Relaxed structures from a DFT study of the aqueous equilibrium [Ni(H2PO4)(H2O)5]⁺ ⇌ [Ni(HPO4)(H2O)5] + H⁺; ligand, in any protonation state: phosphate

They can include metastable forms and fragments. Learned potentials proposed many of the starting structures.

A dissolved species (12 H, 1 Ni, 9 O and 1 P atoms, charge +1, triplet), relaxed in B3LYP-D4 in a continuum of water:
23
pbc="F F F"
Ni -0.509 -0.611 0.31
O 0.393 1.212 0.575
P 0.933 2.044 -0.564
O 0.046 2.271 -1.742
O 1.396 3.474 -0.03
O 2.287 1.275 -0.992
O -2.213 -0.01 1.378
O 1.158 -1.342 -0.742
O 0.341 -1.2 2.133
O -1.39 -2.492 0.057
O -1.476 0.037 -1.431
H 1.965 3.454 0.759
H 2.71 1.616 -1.799
H -2.705 0.694 0.924
H -2.007 0.348 2.256
H 1.767 -0.606 -0.956
H 0.926 -1.741 -1.596
H 1.145 -0.693 2.334
H 0.614 -2.132 2.161
H -2.153 -2.63 0.643
H -0.799 -3.244 0.224
H -1.031 0.869 -1.735
H -1.398 -0.592 -2.166

A dissolved species (12 H, 1 Ni, 9 O and 1 P atoms, charge +1, triplet), relaxed in B3LYP-D4 in a continuum of water:
23
pbc="F F F"
Ni 0.731 0.062 -0.392
O -0.811 0.789 0.754
P -1.776 -0.092 1.509
O -1.209 -1.158 2.388
O -2.751 0.8 2.403
O -2.7 -0.729 0.347
O 1.074 -1.518 0.939
O 2.147 1.188 0.669
O 2.289 -0.653 -1.592
O -0.588 -1.123 -1.525
O 0.434 1.669 -1.702
H -3.154 1.555 1.941
H -3.308 -1.427 0.647
H 0.313 -1.567 1.573
H 1.11 -2.382 0.5
H 1.821 2.07 0.916
H 2.395 0.765 1.507
H 2.054 -0.77 -2.528
H 3.071 -0.077 -1.595
H -0.733 -0.764 -2.415
H -1.47 -1.127 -1.099
H -0.179 2.321 -1.327
H 1.239 2.167 -1.919

A dissolved species (12 H, 1 Ni, 9 O and 1 P atoms, charge +1, triplet), relaxed in B3LYP-D4 in a continuum of water:
23
pbc="F F F"
Ni 0.722 -0.405 -0.111
O -0.741 0.414 1.075
P -2.1 0.813 0.553
O -2.851 -0.185 -0.266
O -3.047 1.258 1.757
O -1.805 2.156 -0.295
O 0.905 -1.972 1.266
O 2.201 0.653 0.939
O 2.24 -1.308 -1.232
O -0.671 -1.462 -1.273
O 0.601 1.188 -1.479
H -2.657 1.911 2.365
H -2.559 2.481 -0.816
H 0.087 -2.115 1.771
H 1.117 -2.833 0.87
H 1.859 1.481 1.314
H 2.537 0.152 1.701
H 2.057 -1.329 -2.185
H 3.1 -0.863 -1.148
H -1.576 -1.151 -1.011
H -0.655 -2.413 -1.083
H -0.151 1.77 -1.247
H 1.387 1.758 -1.465

A dissolved species (12 H, 1 Ni, 9 O and 1 P atoms, charge +1, triplet), relaxed in B3LYP-D4 in a continuum of water:
23
pbc="F F F"
Ni -0.724 -0.15 0.33
O 0.609 0.859 -0.857
P 1.875 0.24 -1.399
O 1.766 -1.077 -2.094
O 2.834 0.135 -0.103
O 2.599 1.251 -2.398
O -2.115 -1.138 1.539
O -0.367 -1.97 -0.648
O 0.777 -0.606 1.736
O -1.114 1.625 1.382
O -2.222 0.261 -1.08
H 3.654 -0.37 -0.245
H 2.711 2.156 -2.059
H -2.886 -1.483 1.058
H -2.482 -0.591 2.253
H -0.107 -2.672 -0.031
H 0.408 -1.849 -1.255
H 0.697 -0.083 2.549
H 1.652 -0.377 1.362
H -0.543 2.348 1.072
H -2.021 1.956 1.277
H -1.944 0.963 -1.691
H -3.06 0.572 -0.698

A dissolved species (12 H, 1 Ni, 9 O and 1 P atoms, charge +1, triplet), relaxed in B3LYP-D4 in a continuum of water:
23
pbc="F F F"
Ni 0.648 -0.453 -0.323
O -1.331 0.093 -0.414
P -1.918 1.213 0.41
O -1.208 2.527 0.404
O -1.99 0.597 1.901
O -3.429 1.486 -0.021
O 0.458 -0.862 1.727
O 1.282 1.52 -0.002
O 0.16 -2.461 -0.696
O 0.776 -0.186 -2.398
O 2.657 -1.025 -0.218
H 0.476 2.074 0.168
H -2.224 1.238 2.595
H -3.997 0.697 -0.054
H 1.198 -0.533 2.262
H -0.342 -0.423 2.081
H 1.833 1.614 0.792
H -0.33 -2.585 -1.525
H -0.404 -2.846 -0.006
H 1.562 0.308 -2.686
H 0.019 0.326 -2.729
H 2.83 -1.898 -0.607
H 3.274 -0.42 -0.662

A dissolved species (12 H, 1 Ni, 9 O and 1 P atoms, charge +1, triplet), relaxed in B3LYP-D4 in a continuum of water:
23
pbc="F F F"
Ni 0.654 -0.471 -0.278
O -1.33 0.03 -0.434
P -1.945 1.215 0.27
O -2.024 0.743 1.812
O -3.456 1.413 -0.203
O -1.259 2.535 0.145
O 0.482 -0.639 1.809
O 1.252 1.537 -0.184
O 0.202 -2.517 -0.4
O 0.756 -0.444 -2.371
O 2.673 -0.992 -0.119
H -2.283 1.439 2.44
H -3.998 0.605 -0.191
H 0.438 2.09 -0.058
H 1.205 -0.213 2.296
H -0.338 -0.199 2.114
H 1.814 1.722 0.585
H -0.407 -2.736 -1.124
H -0.228 -2.849 0.405
H 1.587 -0.09 -2.728
H 0.057 0.119 -2.745
H 2.868 -1.888 -0.439
H 3.281 -0.408 -0.602

A dissolved species with 12 outer waters (36 H, 1 Ni, 21 O and 1 P atoms, charge +1, triplet), relaxed in B3LYP-D4 in a continuum of water:
59
pbc="F F F"
Ni -0.96 -0.27 0.315
O 0.124 1.486 0.619
P 0.976 2.121 -0.469
O 0.302 2.263 -1.806
O 1.493 3.538 -0.021
O 2.257 1.164 -0.57
O -2.505 0.45 1.543
O 0.599 -1.096 -0.894
O -0.073 -1.106 2.002
O -2.003 -2.065 -0.08
O -1.852 0.657 -1.355
H 1.959 3.588 0.883
H 2.864 1.297 -1.375
H -2.948 1.224 1.114
H -2.201 0.756 2.441
H 1.347 -0.464 -0.882
H 0.408 -1.237 -1.858
H 0.903 -0.934 1.967
H -0.164 -2.083 1.96
H -2.879 -2.053 0.384
H -1.501 -2.815 0.317
H -1.149 1.232 -1.745
H -2.1 -0.028 -2.028
O 1.279 1.104 -4.012
H 0.874 1.585 -3.24
H 1.036 1.61 -4.802
O 3.68 1.435 -2.728
H 4.299 0.701 -2.867
H 2.941 1.286 -3.366
O 2.077 -3.142 0.221
H 2.602 -3.655 -0.412
H 1.565 -2.492 -0.317
O 0.26 -1.374 -3.565
H 0.815 -2.052 -3.978
H 0.63 -0.499 -3.853
O -1.675 1.317 3.957
H -1.75 0.625 4.631
H -0.705 1.438 3.816
O -3.558 2.38 -0.06
H -3.085 1.832 -0.727
H -4.5 2.269 -0.257
O 2.592 3.684 2.326
H 2.089 2.962 2.781
H 3.518 3.395 2.326
O -4.29 -1.608 1.302
H -4.406 -2.135 2.107
H -3.77 -0.816 1.579
O 0.952 1.675 3.177
H 1.473 0.88 3.375
H 0.662 1.553 2.235
O 2.625 -0.699 1.687
H 2.636 -0.023 0.982
H 2.726 -1.548 1.211
O -2.402 -1.55 -2.829
H -2.302 -1.971 -1.949
H -1.501 -1.592 -3.219
O -0.35 -3.778 1.299
H -0.498 -4.606 1.777
H 0.565 -3.815 0.931

A dissolved species (11 H, 1 Ni, 9 O and 1 P atoms, triplet), relaxed in B3LYP-D4 in a continuum of water:
22
pbc="F F F"
Ni -0.589 0.086 -0.348
O 1.025 -1.028 0.181
P 1.898 -0.549 1.361
O 2.558 0.786 1.036
O 3.065 -1.667 1.557
O 1.126 -0.573 2.67
O 0.532 1.86 -0.273
O -0.087 -0.118 -2.393
O -2.273 1.222 -0.896
O -1.746 -1.676 -0.505
O -1.198 0.226 1.661
H 3.688 -1.696 0.813
H 1.374 1.605 0.218
H 0.11 2.548 0.265
H 0.661 -0.731 -2.489
H 0.225 0.717 -2.777
H -2.272 1.496 -1.827
H -3.109 0.742 -0.776
H -1.23 -2.434 -0.184
H -1.974 -1.899 -1.423
H -1.389 1.137 1.932
H -0.396 -0.055 2.196

A dissolved species (9 H, 1 Ni, 8 O and 1 P atoms, triplet), relaxed in B3LYP-D4 in a continuum of water:
19
pbc="F F F"
Ni -0.068 0.316 -0.154
O 0.233 -0.657 1.663
P -0.925 -1.652 1.409
O -1.468 -1.231 0.023
O -0.275 -3.142 1.256
O -1.933 -1.8 2.508
O -1.445 1.702 0.655
O -0.638 1.041 -2.035
O 1.295 -0.94 -1.174
O 1.404 1.791 0.086
H 2.027 -0.452 -1.586
H -1.16 2.039 1.52
H -0.804 1.998 -2.059
H 2.176 1.478 0.587
H 1.722 -1.577 -0.578
H 0.394 -3.192 0.554
H -2.302 1.277 0.823
H 1.766 2.128 -0.75
H -0.001 0.872 -2.748

A dissolved species (11 H, 1 Ni, 9 O and 1 P atoms, triplet), relaxed in B3LYP-D4 in a continuum of water:
22
pbc="F F F"
Ni -0.407 0.105 -0.564
O -0.201 -0.135 1.444
P 1.226 -0.263 2.02
O 1.911 -1.516 1.484
O 1.065 -0.408 3.633
O 2.021 1.019 1.833
O 0.964 -1.435 -0.976
O -1.958 -1.328 -0.568
O 1.128 1.542 -0.611
O -1.82 1.634 -0.211
O -0.755 0.366 -2.623
H -2.822 -0.965 -0.82
H 1.579 1.476 0.285
H -0.19 -0.206 -3.167
H 0.504 -2.254 -1.218
H -1.846 1.823 0.741
H -2.083 -1.679 0.329
H 1.398 -1.615 -0.084
H -0.573 1.268 -2.934
H 0.631 -1.236 3.899
H 1.812 1.33 -1.265
H -1.584 2.479 -0.628

A dissolved species (11 H, 1 Ni, 9 O and 1 P atoms, triplet), relaxed in B3LYP-D4 in a continuum of water:
22
pbc="F F F"
Ni -0.232 0.547 -0.331
O 0.844 -0.406 1.106
P 0.589 -1.912 1.334
O -0.811 -2.165 1.87
O 1.577 -2.373 2.543
O 0.943 -2.713 0.086
O 1.532 1.509 -0.982
O -2.011 -0.366 0.326
O -1.335 1.583 -1.795
O -0.604 2.168 0.97
O 0.103 -0.992 -1.721
H 2.516 -2.343 2.296
H 1.499 2.476 -0.903
H 2.278 1.235 -0.424
H -2.491 -0.806 -0.392
H -1.722 -1.098 0.95
H -1.235 2.548 -1.76
H -1.093 1.335 -2.703
H -1.532 2.202 1.254
H -0.096 2.061 1.79
H 0.8 -0.749 -2.35
H 0.481 -1.742 -1.165

A dissolved species (11 H, 1 Ni, 9 O and 1 P atoms, triplet), relaxed in B3LYP-D4 in a continuum of water:
22
pbc="F F F"
Ni 0.636 0.307 0.096
O -1.372 0.599 -0.013
P -2.292 -0.636 -0.124
O -3.82 -0.077 -0.135
O -2.038 -1.381 -1.43
O -2.215 -1.502 1.124
O 0.913 1.888 -1.276
O 0.833 1.718 1.659
O 0.376 -1.162 1.578
O 0.583 -1.075 -1.487
O 2.73 0.103 0.164
H -4.032 0.432 -0.935
H -0.393 -1.297 -1.594
H 1.638 1.73 -1.901
H 0.123 2.01 -1.828
H 0.113 1.642 2.307
H 0.782 2.631 1.332
H 0.869 -1.977 1.395
H -0.596 -1.413 1.528
H 1.021 -1.913 -1.271
H 3.084 0.082 1.067
H 3.057 -0.709 -0.256

A dissolved species with 12 outer waters (35 H, 1 Ni, 21 O and 1 P atoms, triplet), relaxed in B3LYP-D4 in a continuum of water:
58
pbc="F F F"
Ni -0.912 0.277 -0.463
O 0.759 -0.861 0.065
P 1.642 -0.485 1.279
O 2.163 0.948 1.135
O 2.875 -1.499 1.291
O 0.886 -0.709 2.583
O 0.157 2.085 -0.196
O -0.309 0.239 -2.497
O -2.599 1.44 -0.939
O -2.072 -1.462 -0.728
O -1.51 0.322 1.567
H 3.444 -1.444 0.463
H 0.974 1.791 0.295
H -0.337 2.629 0.46
H 0.219 -0.581 -2.641
H 0.31 0.988 -2.683
H -2.742 1.394 -1.915
H -3.383 0.979 -0.557
H -1.694 -2.181 -0.156
H -1.991 -1.832 -1.645
H -1.52 1.264 1.857
H -0.778 -0.085 2.087
O 1.419 2.709 3.133
H 1.325 2.094 3.895
H 1.746 2.116 2.413
O -2.66 1.013 -3.665
H -3.263 0.283 -3.875
H -1.801 0.584 -3.448
O -0.472 -2.9 3.355
H 0.044 -2.086 3.117
H -1.294 -2.569 3.747
O 4.353 -1.225 -0.902
H 4.053 -1.781 -1.636
H 4.103 -0.297 -1.151
O 1.374 2.366 -2.598
H 1.279 3.128 -3.189
H 0.92 2.605 -1.758
O -0.587 -3.261 0.603
H 0.052 -2.536 0.421
H -0.662 -3.254 1.585
O -1.048 2.992 2.079
H -1.539 3.766 2.389
H -0.179 2.983 2.568
O 1.188 0.577 4.923
H 0.331 0.515 5.37
H 1.079 0.056 4.083
O -4.463 -0.339 0.064
H -5.202 -0.548 -0.526
H -3.73 -0.933 -0.219
O 3.624 1.378 -1.138
H 2.962 1.709 -1.778
H 3.114 1.282 -0.295
O 1.069 -2.112 -2.295
H 1.965 -2.211 -2.647
H 1.157 -1.754 -1.376
O -1.547 -2.719 -3.083
H -0.58 -2.633 -2.934
H -1.718 -2.217 -3.895
